Relaxed structures: β-Al1.25In0.25Ga0.5O3/β-AlIn0.5Ga0.5O3 on β-Al1.25In0.25Ga0.5O3(001)

Each layer is strained to the substrate's lattice, and an alloy is one ordered cell. In a superlattice, the layers' middles were held while the interfaces relaxed.

A superlattice of the two layers (Al22Ga10In8O60), relaxed in r2SCAN:
100
Lattice="12.157 0 0 0 3.005 0 5.6159 0 28.4228" pbc="T T T"
O 8.164 1.502 0.513
O 1.712 0 0.596
Ga 4.533 1.502 1.12
Al 10.863 0 1.169
O 5.57 0 1.32
O 11.751 1.502 1.453
Al 1.416 1.502 1.724
In 7.639 0 1.83
O 3.231 1.502 2.423
O 9.689 0 2.57
O 1.285 0 3.152
O 7.551 1.502 3.35
Al 3.096 0 3.747
O 4.988 0 4.029
Al 9.484 1.502 3.957
O 11.324 1.502 4.245
Ga 6.005 1.502 4.375
Al 12.214 0 4.491
O 2.821 1.502 4.862
O 9.198 0 5.074
O 6.69 1.502 6.04
O 12.603 0 6.231
Ga 3.187 1.502 6.649
Al 9.555 0 6.812
O 4.192 0 6.95
O 10.455 1.502 7.071
In 6.279 0 7.391
Al 12.272 1.502 7.371
O 1.917 1.502 8.015
O 8.339 0 8.152
O 12.12 0 8.761
O 6.214 1.502 8.933
Al 13.944 0 9.348
Al 8.127 1.502 9.555
O 3.654 0 9.652
O 9.982 1.502 9.831
Ga 4.675 1.502 9.975
Al 10.866 0 10.077
O 13.667 1.502 10.451
O 7.839 0 10.66
O 5.322 1.502 11.656
O 11.227 0 11.803
Ga 14.084 1.502 12.207
Al 8.204 0 12.399
O 2.882 0 12.629
O 9.083 1.502 12.626
Al 10.882 1.502 12.928
In 4.983 0 13.028
O 12.733 1.502 13.459
O 7.031 0 13.764
O 10.667 0 14.302
O 4.989 1.502 14.571
In 12.736 0 14.982
Al 6.83 1.502 15.192
O 14.791 0 15.477
O 8.643 1.502 15.461
Al 9.527 0 15.716
Ga 3.63 1.502 15.794
O 6.52 0 16.312
O 12.203 1.502 16.304
O 9.848 0 17.47
O 4.21 1.502 17.49
Ga 12.784 1.502 17.995
Al 6.842 0 18.081
O 13.769 0 18.34
O 7.725 1.502 18.314
Al 9.533 1.502 18.587
In 15.846 0 18.821
O 11.396 1.502 19.182
O 5.735 0 19.524
O 9.337 0 20.01
O 15.833 1.502 20.352
In 11.383 0 20.713
Al 5.539 1.502 20.948
O 13.46 0 21.195
O 7.347 1.502 21.22
Al 8.227 0 21.461
Ga 14.448 1.502 21.552
O 5.233 0 22.079
O 10.908 1.502 22.061
O 8.559 0 23.226
O 15.041 1.502 23.244
Al 5.565 0 23.844
Ga 11.501 1.502 23.752
O 12.498 0 24.087
O 6.444 1.502 24.083
Al 8.254 1.502 24.357
In 14.57 0 24.586
O 10.119 1.502 24.957
O 16.625 0 25.298
O 8.055 0 25.77
O 14.571 1.502 26.108
In 10.089 0 26.497
Al 16.443 1.502 26.706
O 12.173 0 26.9
O 6.094 1.502 27.011
Al 6.98 0 27.244
Ga 13.152 1.502 27.264
O 16.146 0 27.841
O 9.558 1.502 27.834
